Relaxed point defects in BeZn3Te4 (R3m)

Each is one defect in a periodic cell, named by the atoms that it adds and removes. Nearby atoms may have rearranged, and its site needn't be the most stable one. Unless it was free, the lattice is the bulk crystal's, which may come from another functional.

One interstitial H atom (Be7HTe28Zn21, charge +1), loosely relaxed in r2SCAN+rVV10:
57
Lattice="-10.5588 -3.6577 0 -8.447 7.3153 0 -2.1118 -1.2192 -13.8277" pbc="T T T"
Be -14.802 -1.246 -13.751
Be -16.912 2.425 -13.751
Be -12.599 -4.84 -13.739
Be -10.579 -1.234 -13.749
Be -6.457 -1.18 -13.684
Be -12.696 2.316 -13.689
Be -8.473 2.427 -13.75
Te -14.803 -1.237 -11.324
Te -10.581 -1.232 -11.317
Te -6.375 -1.218 -11.269
Te -16.924 2.419 -11.326
Te -12.693 2.417 -11.276
Te -8.473 2.428 -11.321
Te -10.586 6.086 -11.311
Zn -10.567 -3.659 -10.39
Zn -16.909 -0.013 -10.41
Zn -12.691 -0.028 -10.385
Zn -8.493 0.014 -10.364
Zn -4.243 0.005 -10.372
Zn -14.822 3.643 -10.395
Zn -10.565 3.651 -10.379
Te -10.58 -3.664 -7.772
Te -12.692 0.018 -7.779
Te -8.48 0 -7.757
Te -4.246 -0.008 -7.759
Te -14.834 3.638 -7.784
Te -6.333 3.635 -7.796
Te -10.579 3.658 -7.766
Zn -12.686 -2.408 -6.898
Zn -8.472 -2.429 -6.854
Zn -6.36 1.216 -6.851
Zn -12.723 4.859 -6.903
Zn -8.431 4.862 -6.901
Zn -14.803 1.219 -6.838
Zn -10.578 1.233 -6.847
Te -12.69 -2.359 -4.262
Te -12.759 4.821 -4.264
Te -8.388 4.817 -4.265
Te -8.451 -2.443 -4.232
Te -14.801 1.207 -4.213
Te -10.584 1.204 -4.227
Te -6.366 1.213 -4.229
Zn -10.562 6.097 -4.012
Zn -10.529 -1.219 -3.289
Zn -6.364 -1.191 -3.276
Zn -12.672 2.405 -3.267
Zn -8.486 2.399 -3.272
Zn -4.284 2.438 -3.275
Zn -16.888 2.467 -3.288
H -10.776 5.985 -2.092
Te -10.577 -1.235 -0.666
Te -6.366 -1.24 -0.653
Te -16.909 2.418 -0.665
Te -4.256 2.419 -0.651
Te -12.699 2.406 -0.648
Te -8.473 2.414 -0.649
Te -10.605 6.061 -0.397

One interstitial H atom (Be7HTe28Zn21, charge -1), loosely relaxed in r2SCAN+rVV10:
57
Lattice="-10.5588 -3.6577 0 -8.447 7.3153 0 -2.1118 -1.2192 -13.8277" pbc="T T T"
Be -14.74 -1.281 -13.81
Be -15.966 2.882 -13.524
Be -13.586 2.908 -13.516
H -14.782 3.53 -13.08
Te -14.769 -1.238 -11.376
Te -10.548 -1.225 -11.375
Te -6.342 -1.222 -11.368
Te -8.448 2.421 -11.394
Te -10.573 6.093 -11.385
Te -16.865 2.437 -11.311
Te -12.7 2.455 -11.305
Zn -10.563 -3.654 -10.473
Zn -16.893 -0.019 -10.48
Zn -12.66 0.001 -10.467
Zn -10.542 3.665 -10.479
Zn -8.436 0.01 -10.435
Zn -4.229 -0.012 -10.442
Zn -14.787 3.671 -10.288
Te -10.562 -3.679 -7.832
Te -12.677 -0.014 -7.832
Te -8.452 -0.03 -7.815
Te -4.222 -0.025 -7.821
Te -10.568 3.639 -7.845
Te -6.343 3.636 -7.845
Te -14.798 3.664 -7.702
Zn -12.667 -2.444 -6.903
Zn -14.796 1.194 -6.888
Zn -10.555 1.21 -6.905
Zn -6.332 1.207 -6.906
Zn -12.648 4.872 -6.866
Zn -8.455 4.856 -6.896
Zn -8.484 -2.442 -6.832
Te -12.671 -2.457 -4.287
Te -14.832 1.193 -4.275
Te -10.531 1.191 -4.289
Te -6.324 1.196 -4.299
Te -8.465 4.819 -4.285
Te -12.664 4.856 -4.257
Te -8.473 -2.489 -4.224
Zn -6.345 -1.234 -3.353
Zn -12.676 2.399 -3.424
Zn -10.567 -1.227 -3.312
Zn -8.411 2.403 -3.251
Zn -4.217 2.424 -3.333
Zn -10.542 6.08 -3.34
Zn -16.954 2.391 -3.237
Te -12.632 2.29 -0.809
Te -10.537 -1.273 -0.694
Te -6.289 -1.158 -0.738
Te -8.397 2.35 -0.68
Te -16.987 2.375 -0.665
Te -4.222 2.5 -0.71
Te -10.639 6.211 -0.727
Be -8.394 0.003 -0.01
Be -4.249 0.139 -0.029
Be -6.405 3.635 -0.043
Be -8.458 7.237 -0.016

One interstitial H atom (Be7HTe28Zn21, atomic moments summing to 0.6 μB), loosely relaxed in r2SCAN+rVV10:
57
Lattice="-10.5588 -3.6577 0 -8.447 7.3153 0 -2.1118 -1.2192 -13.8277" pbc="T T T"
Be -14.8 -1.226 -13.772
Be -10.583 -1.222 -13.767
Be -16.922 2.428 -13.769
Be -8.47 2.43 -13.767
Be -6.403 -1.197 -13.674
Be -2.098 -1.202 -13.683
Be -12.697 2.396 -13.676
Te -14.799 -1.24 -11.338
Te -10.583 -1.221 -11.324
Te -16.921 2.423 -11.335
Te -12.688 2.39 -11.256
Te -8.468 2.436 -11.33
Te -10.541 6.114 -11.253
Te -6.41 -1.198 -11.246
Zn -10.538 -3.636 -10.355
Zn -16.897 -0.01 -10.417
Zn -12.692 -0.037 -10.367
Zn -4.247 -0.004 -10.39
Zn -14.812 3.648 -10.418
Zn -10.569 3.656 -10.394
Zn -8.512 0.029 -10.345
Te -10.569 -3.657 -7.755
Te -12.696 0.005 -7.769
Te -4.253 -0.011 -7.776
Te -14.851 3.629 -7.81
Te -10.582 3.649 -7.781
Te -6.322 3.62 -7.807
Te -8.495 0.005 -7.737
Zn -12.694 -2.423 -6.897
Zn -12.735 4.849 -6.942
Zn -8.426 4.853 -6.932
Zn -8.465 -2.427 -6.834
Zn -14.803 1.219 -6.836
Zn -10.596 1.234 -6.829
Zn -6.359 1.206 -6.84
Te -12.703 -2.406 -4.295
Te -12.768 4.819 -4.339
Te -8.399 4.82 -4.334
Te -8.472 -2.444 -4.218
Te -14.813 1.194 -4.216
Te -10.588 1.201 -4.213
Te -6.364 1.204 -4.225
Zn -10.582 6.055 -3.781
Zn -10.587 -1.241 -3.298
Zn -6.344 -1.218 -3.3
Zn -16.92 2.44 -3.306
Zn -12.692 2.433 -3.304
Zn -8.476 2.435 -3.303
Zn -4.254 2.416 -3.298
H -10.614 5.955 -2.193
Te -10.585 -1.24 -0.665
Te -6.357 -1.231 -0.666
Te -16.932 2.423 -0.671
Te -12.693 2.434 -0.671
Te -8.485 2.436 -0.666
Te -4.249 2.421 -0.663
Te -10.594 6.1 -0.201
